Relaxed point defects in AlIn2P3 (Cmc21)

Each is one defect in a periodic cell, named by the atoms that it adds and removes. Nearby atoms may have rearranged, and its site needn't be the most stable one. Unless it was free, the lattice is the bulk crystal's, which may come from another functional.

One interstitial Al atom (Al9In16P24, charge +3), loosely relaxed in r2SCAN:
49
Lattice="0 -7.0375 6.6693 0 -7.0375 -6.6693 12.1833 0 0" pbc="T T T"
Al 0.001 -6.942 -4.938
P 6.092 -8.035 -4.291
P 0.005 -4.659 -4.292
P 1.844 -8.202 -4.132
P 10.34 -8.203 -4.127
P 4.227 -4.711 -4.129
P 7.965 -4.706 -4.125
Al 0 -9.488 -3.27
In 4.186 -9.394 -3.299
In 8.002 -9.388 -3.302
Al 6.096 -5.881 -3.307
In 2.173 -5.731 -3.164
In 10.021 -5.728 -3.164
P 6.089 -13.028 -0.946
P 12.182 -9.461 -0.917
P 6.09 -6.005 -0.943
P 0 -2.533 -0.947
P 4.155 -9.315 -0.767
P 8.026 -9.314 -0.768
P 4.234 -2.321 -0.775
P 7.953 -2.315 -0.774
P 1.891 -12.866 -0.722
P 10.285 -12.858 -0.727
P 1.932 -5.795 -0.681
P 10.248 -5.792 -0.682
Al 12.18 -11.624 -0.073
In 2.071 -1.284 -0.127
In 10.119 -1.275 -0.128
In 4.096 -11.752 -0.006
In 8.082 -11.752 -0.003
In 2.015 -8.228 0.043
Al 6.092 -8.167 -0.008
In 10.167 -8.225 0.041
Al 12.181 -4.674 0.047
Al 6.091 -1.098 0.004
In 4.126 -4.734 0.054
In 8.053 -4.729 0.051
P 6.09 -8.029 2.371
P 0.001 -4.579 2.423
P 1.929 -8.31 2.586
P 10.257 -8.307 2.584
P 4.148 -4.756 2.595
P 8.035 -4.751 2.593
In 4.14 -9.335 3.338
In 8.047 -9.327 3.339
Al -0.001 -9.385 3.36
In 1.982 -5.877 3.37
Al 6.093 -5.879 3.353
In 10.2 -5.873 3.365

One interstitial Al atom (Al9In16P24, charge +2, atomic moments summing to 0.5 μB), loosely relaxed in r2SCAN:
49
Lattice="0 -7.0375 6.6693 0 -7.0375 -6.6693 12.1833 0 0" pbc="T T T"
Al 0.002 -6.959 -5.017
P 6.09 -8.048 -4.283
P 0.003 -4.631 -4.276
P 1.882 -8.23 -4.12
P 10.301 -8.227 -4.118
P 4.219 -4.72 -4.123
P 7.968 -4.718 -4.121
Al 12.181 -9.481 -3.283
In 4.157 -9.369 -3.282
In 8.028 -9.375 -3.29
Al 6.092 -5.891 -3.313
In 2.146 -5.756 -3.188
In 10.042 -5.758 -3.189
P 6.092 -13.034 -0.943
P 0.001 -9.489 -0.922
P 6.089 -6.007 -0.941
P 12.18 -2.501 -0.932
P 8.018 -9.309 -0.752
P 4.227 -2.316 -0.779
P 7.953 -2.318 -0.775
P 1.927 -12.849 -0.742
P 10.257 -12.846 -0.743
P 4.166 -9.307 -0.746
P 1.931 -5.795 -0.692
P 10.253 -5.796 -0.693
Al 0 -11.666 -0.054
In 2.075 -1.252 -0.098
In 10.104 -1.246 -0.1
In 4.107 -11.745 -0.005
In 8.076 -11.746 -0.003
In 2.005 -8.233 0.042
Al 6.092 -8.161 0.007
In 10.178 -8.234 0.041
In 4.125 -4.723 0.049
In 8.057 -4.729 0.047
Al 12.182 -4.656 0.034
Al 6.089 -1.11 0.009
P 6.094 -8.034 2.382
P 0.001 -4.579 2.413
P 1.925 -8.299 2.59
P 10.261 -8.302 2.589
P 4.162 -4.74 2.592
P 8.026 -4.748 2.589
In 4.132 -9.34 3.338
In 8.055 -9.338 3.342
Al 0.002 -9.407 3.369
In 1.998 -5.861 3.362
Al 6.093 -5.879 3.353
In 10.189 -5.864 3.36

One interstitial In atom (Al8In17P24, charge +3), loosely relaxed in r2SCAN:
49
Lattice="0 -7.0375 6.6693 0 -7.0375 -6.6693 12.1833 0 0" pbc="T T T"
In 0.01 -6.939 -5.427
P 6.092 -8.054 -4.265
P 0.001 -4.572 -4.263
P 1.901 -8.235 -4.105
P 10.287 -8.231 -4.106
P 4.209 -4.74 -4.098
P 7.978 -4.739 -4.098
Al 0 -9.45 -3.291
In 4.169 -9.398 -3.287
In 8.021 -9.39 -3.295
Al 6.093 -5.896 -3.295
In 2.113 -5.758 -3.182
In 10.076 -5.76 -3.187
P 6.088 -13.028 -0.93
P -0.001 -9.364 -0.939
P 6.09 -6.033 -0.931
P 0.002 -2.495 -0.919
P 4.146 -9.326 -0.75
P 8.035 -9.323 -0.756
P 4.309 -2.363 -0.801
P 7.885 -2.357 -0.801
P 1.871 -12.852 -0.703
P 10.303 -12.841 -0.71
P 1.931 -5.768 -0.681
P 10.249 -5.763 -0.685
Al 12.178 -11.481 -0.067
In 2.181 -1.363 -0.116
In 10.014 -1.343 -0.125
In 4.1 -11.753 0.036
In 8.077 -11.751 0.036
Al 6.093 -8.193 0
Al 6.093 -1.085 0.038
In 2.029 -8.191 0.061
In 10.152 -8.186 0.058
In 4.135 -4.762 0.077
In 8.045 -4.758 0.071
Al 12.18 -4.656 0.065
P 6.092 -8.045 2.374
P 0 -4.563 2.441
P 1.933 -8.294 2.605
P 10.253 -8.287 2.602
P 4.16 -4.766 2.619
P 8.02 -4.759 2.614
In 4.139 -9.356 3.312
In 8.051 -9.353 3.313
Al 12.182 -9.371 3.371
In 1.977 -5.868 3.37
Al 6.092 -5.904 3.367
In 10.198 -5.86 3.365

One interstitial In atom (Al8In17P24, charge +1), relaxed in r2SCAN:
49
Lattice="0 -7.0375 6.6693 0 -7.0375 -6.6693 12.1833 0 0" pbc="T T T"
P 6.09 -8.084 -4.282
P 0.111 -4.602 -4.257
P 1.946 -8.283 -4.108
P 10.276 -8.318 -4.101
P 4.197 -4.76 -4.107
P 7.994 -4.771 -4.118
Al 0.04 -9.422 -3.337
In 4.106 -9.389 -3.333
In 8.076 -9.37 -3.332
In 2.084 -5.893 -3.27
Al 6.076 -5.934 -3.319
In 10.225 -5.918 -3.31
P 0.011 -9.493 -0.949
P 6.098 -6.018 -0.947
P 0.028 -2.451 -0.94
P 1.938 -12.866 -0.814
P 4.189 -9.329 -0.781
P 8.03 -9.325 -0.769
P 10.256 -5.613 -0.792
P 4.164 -2.328 -0.77
P 10.237 -12.828 -0.749
P 1.922 -5.82 -0.744
P 7.998 -2.251 -0.731
In 7.858 -11.877 -0.128
In 10.219 -7.99 -0.098
Al 0.079 -11.722 -0.037
In 4.045 -11.731 0.023
In 2.024 -8.243 0.012
Al 6.1 -8.189 -0.012
In 4.094 -4.742 0.002
In 8.029 -4.674 0.033
Al 0.05 -4.602 0.011
In 2.026 -1.196 0.015
Al 6.049 -1.169 0.015
In 10.205 -1.195 0.007
In 10.063 -10.564 1.213
P 6.068 -8.086 2.365
P 0.032 -4.543 2.388
P 4.178 -4.756 2.537
P 1.947 -8.28 2.557
P 10.277 -8.218 2.576
P 7.998 -4.763 2.579
In 2.021 -5.853 3.307
Al 6.065 -5.921 3.284
Al 0.052 -9.41 3.354
In 4.098 -9.378 3.353
In 8.025 -9.311 3.409
In 10.209 -5.777 3.369
P 5.919 -6.089 5.654

One interstitial In atom (Al8In17P24, charge +2, atomic moments summing to 0.6 μB), loosely relaxed in r2SCAN:
49
Lattice="0 -7.0375 6.6693 0 -7.0375 -6.6693 12.1833 0 0" pbc="T T T"
P 6.098 -8.085 -4.273
P 0.055 -4.572 -4.278
P 1.933 -8.294 -4.105
P 10.276 -8.322 -4.088
P 4.189 -4.755 -4.115
P 8.02 -4.752 -4.133
Al 0.027 -9.438 -3.327
In 4.104 -9.386 -3.333
In 8.082 -9.374 -3.323
In 2.083 -5.909 -3.287
Al 6.07 -5.932 -3.332
In 10.215 -5.938 -3.287
P 6.109 -6.014 -0.961
P 0.008 -9.506 -0.931
P 0.022 -2.443 -0.932
P 1.968 -12.882 -0.819
P 4.193 -9.317 -0.787
P 1.909 -5.812 -0.763
P 10.253 -5.613 -0.78
P 4.172 -2.327 -0.772
P 10.248 -12.818 -0.745
P 8.048 -9.329 -0.747
P 8.007 -2.242 -0.721
In 7.849 -11.883 -0.145
Al 0.119 -11.74 -0.064
In 10.229 -7.981 -0.101
In 4.054 -11.713 0.017
In 2.03 -8.233 0.013
Al 6.104 -8.18 -0.008
In 4.096 -4.744 -0.013
In 8.021 -4.668 0.035
Al 0.049 -4.597 0.013
In 2.034 -1.209 0.019
Al 6.051 -1.171 0.024
In 10.207 -1.191 0.029
In 10.053 -10.568 1.209
P 6.064 -8.084 2.365
P 0.027 -4.56 2.391
P 4.175 -4.752 2.526
P 1.95 -8.278 2.553
P 10.274 -8.264 2.579
P 7.99 -4.764 2.58
In 2.029 -5.855 3.302
Al 6.055 -5.92 3.283
Al 0.066 -9.398 3.371
In 4.096 -9.376 3.356
In 8.001 -9.301 3.431
In 10.192 -5.766 3.35
P 5.918 -6.091 5.656

P in place of one In atom (Al8In15P25, charge +2), relaxed in r2SCAN:
48
Lattice="0 -7.0375 6.6693 0 -7.0375 -6.6693 12.1833 0 0" pbc="T T T"
P 6.071 -8.086 -4.269
P 0.021 -4.609 -4.276
P 1.92 -8.278 -4.166
P 10.281 -8.294 -4.077
P 4.15 -4.781 -4.095
P 8.008 -4.752 -4.097
Al 0.049 -9.385 -3.33
In 8.081 -9.372 -3.332
In 4.051 -9.331 -3.338
In 2.002 -5.907 -3.323
Al 6.097 -5.909 -3.348
In 10.168 -5.86 -3.339
P 6.109 -5.981 -0.96
P 0.064 -2.551 -1.021
P 6.05 -12.996 -0.927
P 1.908 -12.893 -0.862
P 10.301 -12.776 -0.758
P 0.219 -9.372 -0.836
P 7.957 -9.326 -0.769
P 10.235 -5.785 -0.785
P 4.146 -2.32 -0.831
P 3.92 -9.192 -0.691
P 1.924 -6.084 -0.682
P 8.027 -2.224 -0.747
In 4.011 -11.769 0.022
In 8.082 -11.755 0.027
Al 0.079 -11.696 0.018
P 1.993 -8.227 0.01
In 10.135 -8.171 0.049
Al 6.054 -8.105 0.037
In 4.137 -4.742 0.03
In 8.082 -4.662 0.027
Al 12.154 -4.713 0.018
In 2.002 -1.224 -0.036
In 10.259 -1.187 0.005
Al 6.057 -1.124 -0.002
P 1.923 -8.278 2.272
P 6.102 -8.057 2.403
P 12.165 -4.531 2.398
P 10.255 -8.275 2.582
P 8.011 -4.761 2.578
P 4.185 -4.732 2.582
Al 12.165 -9.464 3.239
In 1.996 -5.812 3.243
In 4.127 -9.383 3.268
In 8.085 -9.373 3.372
Al 6.094 -5.892 3.359
In 10.182 -5.841 3.36

P in place of one In atom (Al8In15P25, charge +1, atomic moments summing to 0.5 μB), loosely relaxed in r2SCAN:
48
Lattice="0 -7.0375 6.6693 0 -7.0375 -6.6693 12.1833 0 0" pbc="T T T"
P 6.069 -8.087 -4.271
P 0.016 -4.595 -4.281
P 1.915 -8.276 -4.133
P 10.277 -8.29 -4.09
P 4.151 -4.775 -4.097
P 8.005 -4.757 -4.103
Al 0.027 -9.403 -3.31
In 8.082 -9.366 -3.331
In 4.06 -9.341 -3.304
In 1.996 -5.885 -3.294
Al 6.091 -5.91 -3.343
In 10.175 -5.857 -3.334
P 6.096 -5.99 -0.955
P 0.047 -2.521 -1.012
P 6.06 -13.011 -0.937
P 0.122 -9.442 -0.864
P 1.909 -12.878 -0.839
P 10.288 -12.801 -0.767
P 7.98 -9.319 -0.769
P 10.253 -5.791 -0.778
P 4.153 -2.293 -0.825
P 8.016 -2.252 -0.752
P 4.011 -9.235 -0.691
P 1.927 -5.971 -0.683
In 4.037 -11.758 0.015
In 8.083 -11.751 0.014
Al 0.045 -11.694 0.005
P 1.991 -8.226 -0.012
In 10.167 -8.202 0.033
Al 6.066 -8.136 0.019
In 4.118 -4.716 0.02
In 8.084 -4.689 0.017
Al 12.176 -4.681 0.006
In 1.999 -1.212 -0.01
In 10.238 -1.195 -0.005
Al 6.067 -1.128 -0.002
P 1.926 -8.275 2.314
P 6.101 -8.064 2.394
P 12.172 -4.536 2.39
P 10.259 -8.276 2.578
P 8.01 -4.76 2.572
P 4.182 -4.734 2.577
Al 0 -9.445 3.247
In 4.106 -9.371 3.273
Al 6.091 -5.897 3.348
In 1.996 -5.833 3.259
In 10.186 -5.84 3.35
In 8.085 -9.374 3.364

Al in place of one P atom (Al9In16P23, charge -2), relaxed in r2SCAN:
48
Lattice="0 -7.0375 6.6693 0 -7.0375 -6.6693 12.1833 0 0" pbc="T T T"
P 6.157 -8.073 -4.294
P 12.097 -4.605 -4.291
P 1.914 -8.259 -4.139
P 10.226 -8.295 -4.104
P 4.235 -4.793 -4.116
P 8.006 -4.749 -4.1
Al 12.168 -9.421 -3.382
In 4.122 -9.331 -3.387
In 1.999 -5.796 -3.402
In 8.088 -9.42 -3.312
Al 6.112 -5.928 -3.339
In 10.154 -5.888 -3.314
P 6.088 -13.039 -0.966
P 12.172 -9.524 -1.022
P 6.097 -6 -0.954
P 4.194 -9.29 -0.853
P 1.919 -5.763 -0.862
P 12.14 -2.493 -0.902
P 10.269 -12.843 -0.784
P 8.014 -9.324 -0.762
P 10.266 -5.815 -0.756
P 8.003 -2.289 -0.78
P 1.929 -12.77 -0.729
P 4.206 -2.285 -0.743
In 8.087 -11.764 0.004
In 4.112 -11.69 0.01
Al 12.173 -11.659 -0.005
In 10.22 -8.261 0.019
In 1.999 -8.205 0.007
Al 6.082 -8.172 -0.008
Al 0.016 -4.661 0.008
In 4.078 -4.713 0.013
In 8.088 -4.72 0.013
In 2.002 -1.167 -0.048
In 10.169 -1.194 0.019
Al 6.099 -1.131 0.001
P 6.08 -8.076 2.369
P 0.013 -4.535 2.376
Al 1.86 -8.301 2.557
P 10.212 -8.309 2.576
P 8.031 -4.799 2.567
P 4.199 -4.71 2.56
In 4.045 -9.367 3.333
In 8.038 -9.337 3.324
Al 6.081 -5.915 3.307
In 10.241 -5.872 3.32
Al 12.091 -9.496 3.382
In 2.03 -5.878 3.352

In in place of one P atom (Al8In17P23, charge -2), loosely relaxed in r2SCAN:
48
Lattice="0 -7.0375 6.6693 0 -7.0375 -6.6693 12.1833 0 0" pbc="T T T"
P 6.181 -8.071 -4.293
P 12.068 -4.625 -4.288
P 1.915 -8.253 -4.147
P 10.212 -8.298 -4.104
P 4.247 -4.817 -4.121
P 8.003 -4.744 -4.097
Al 12.16 -9.411 -3.397
In 4.136 -9.313 -3.407
In 1.993 -5.785 -3.421
In 8.09 -9.437 -3.304
Al 6.124 -5.935 -3.334
In 10.133 -5.903 -3.306
P 6.091 -13.04 -0.967
P 12.155 -9.529 -1.042
P 6.101 -6 -0.953
P 4.215 -9.293 -0.876
P 1.92 -5.737 -0.886
P 12.126 -2.496 -0.884
P 10.266 -12.843 -0.78
P 8.019 -9.328 -0.757
P 8 -2.293 -0.781
P 1.929 -12.754 -0.701
P 10.262 -5.82 -0.75
P 4.216 -2.287 -0.718
In 2.007 -8.197 -0.1
In 1.999 -1.164 -0.06
In 8.086 -11.765 0.009
In 4.122 -11.683 0.009
Al 12.163 -11.651 0
In 10.222 -8.263 0.023
Al 6.089 -8.172 -0.009
Al 0.012 -4.665 0.01
In 4.081 -4.719 0.016
In 8.088 -4.721 0.017
In 10.156 -1.191 0.025
Al 6.109 -1.127 0.008
P 6.092 -8.069 2.366
P 0.002 -4.523 2.374
In 1.831 -8.321 2.56
P 10.199 -8.31 2.578
P 8.037 -4.809 2.569
P 4.217 -4.69 2.558
In 8.036 -9.334 3.326
Al 6.084 -5.914 3.308
In 10.246 -5.877 3.328
Al 12.02 -9.542 3.412
In 4.125 -9.413 3.368
In 2.037 -5.789 3.388

In in place of one P atom (Al8In17P23, charge -1, atomic moments summing to 0.5 μB), loosely relaxed in r2SCAN:
48
Lattice="0 -7.0375 6.6693 0 -7.0375 -6.6693 12.1833 0 0" pbc="T T T"
P 6.164 -8.097 -4.296
P 12.145 -4.552 -4.286
P 1.921 -8.266 -4.141
P 10.227 -8.256 -4.105
P 4.265 -4.847 -4.128
P 8.015 -4.752 -4.104
In 4.129 -9.36 -3.411
Al 12.156 -9.389 -3.401
In 2.022 -5.807 -3.412
In 8.099 -9.413 -3.309
Al 6.143 -5.959 -3.328
In 10.171 -5.85 -3.313
P 6.099 -13.051 -0.965
P 12.153 -9.529 -1.049
P 4.22 -9.311 -0.881
P 6.106 -6.006 -0.947
P 1.922 -5.752 -0.881
P 12.152 -2.479 -0.875
P 10.271 -12.831 -0.776
P 8.026 -9.328 -0.76
P 10.266 -5.807 -0.761
P 8.022 -2.292 -0.784
P 1.932 -12.764 -0.682
P 4.228 -2.309 -0.708
In 2.004 -8.221 -0.159
In 8.086 -11.762 0.004
In 4.142 -11.695 0.004
Al 12.168 -11.642 -0.003
In 10.22 -8.25 -0.004
Al 6.095 -8.179 -0.015
Al 0.016 -4.673 -0.006
In 4.084 -4.741 0.019
In 8.09 -4.718 0.015
In 2.034 -1.169 -0.04
In 10.163 -1.172 0.026
Al 6.123 -1.136 0.005
P 6.076 -8.089 2.367
P 12.126 -4.502 2.359
In 1.898 -8.287 2.521
P 10.2 -8.274 2.561
P 4.141 -4.767 2.569
P 7.991 -4.789 2.566
In 8.033 -9.35 3.329
Al 6.058 -5.93 3.318
In 10.19 -5.844 3.337
In 4.145 -9.485 3.394
In 1.904 -5.735 3.439
Al 11.963 -9.502 3.461

P in place of one Al atom (Al15In32P49, charge +2), relaxed in r2SCAN:
96
Lattice="12.1833 7.0375 0 -12.1833 7.0375 0 0 7.0375 13.3386" pbc="T T T"
In 4.099 2.376 0.018
In -2.05 5.823 0.016
In 2.048 5.822 0.016
In 8.082 9.415 0.018
In -1.952 12.839 0.016
In 1.951 12.839 0.015
P 0.001 2.472 2.227
P -6.096 6.009 2.365
P 6.097 6.008 2.365
P 0 9.524 2.359
P -1.94 5.819 2.549
P 1.939 5.818 2.548
P -4.176 9.33 2.535
P 4.174 9.331 2.536
P -8.003 9.342 2.554
P 8.001 9.341 2.555
P -1.921 12.829 2.553
P 1.92 12.828 2.552
Al 0 4.706 3.25
In -4.11 4.732 3.349
In 4.111 4.732 3.349
In -10.147 8.21 3.295
Al -6.082 8.177 3.318
Al 6.081 8.176 3.319
In 10.147 8.21 3.296
In -1.999 8.257 3.322
In 1.999 8.257 3.323
In -4.11 11.749 3.339
Al 0 11.689 3.322
In 4.11 11.75 3.339
P -0.001 4.527 5.64
P -6.088 8.069 5.701
P 6.087 8.069 5.701
P -0.001 11.585 5.697
P -1.914 15.298 5.849
P 1.913 15.298 5.848
P -1.924 8.257 5.873
P 1.923 8.256 5.873
P -8.011 11.78 5.894
P -4.169 11.78 5.892
P 4.168 11.78 5.892
P 8.01 11.78 5.893
In -1.987 5.825 6.635
In 1.985 5.824 6.634
In -8.088 9.347 6.648
In 8.086 9.347 6.648
Al -0.001 9.403 6.602
Al -6.09 12.933 6.644
Al 6.089 12.933 6.644
Al -0.001 16.445 6.618
In -4.093 9.348 6.662
In 4.092 9.348 6.662
In -1.99 12.866 6.656
In 1.988 12.866 6.656
P 0 9.515 8.993
P -6.096 13.047 9.028
P 6.095 13.047 9.028
P 0 16.561 9.004
P -4.165 9.324 9.23
P 4.165 9.325 9.229
P -10.269 12.842 9.208
P -1.907 12.838 9.229
P 1.906 12.838 9.229
P 10.269 12.842 9.208
P -4.173 16.356 9.21
P 4.173 16.356 9.209
In -1.974 8.241 9.936
In 1.975 8.241 9.936
Al 0 11.655 9.95
In -8.086 11.753 9.969
In -4.101 11.764 9.962
In 4.101 11.764 9.963
In 8.086 11.753 9.969
Al -6.095 15.214 9.983
Al 6.096 15.214 9.983
In -1.989 15.278 9.975
In 1.99 15.278 9.975
Al 0 18.728 9.962
P -0.001 18.596 12.349
P -0.001 11.465 12.427
P -6.132 15.124 12.373
P 6.13 15.124 12.374
P -8.042 11.813 12.533
P -4.201 11.804 12.522
P 4.2 11.804 12.523
P 8.042 11.812 12.533
P -1.913 15.272 12.536
P 1.912 15.271 12.536
P -1.803 8.332 12.577
P 1.803 8.331 12.576
P -0.001 9.406 13.299
Al -6.119 12.947 13.324
Al 6.118 12.947 13.324
In -4.095 16.397 13.318
Al -0.001 16.422 13.32
In 4.093 16.398 13.318
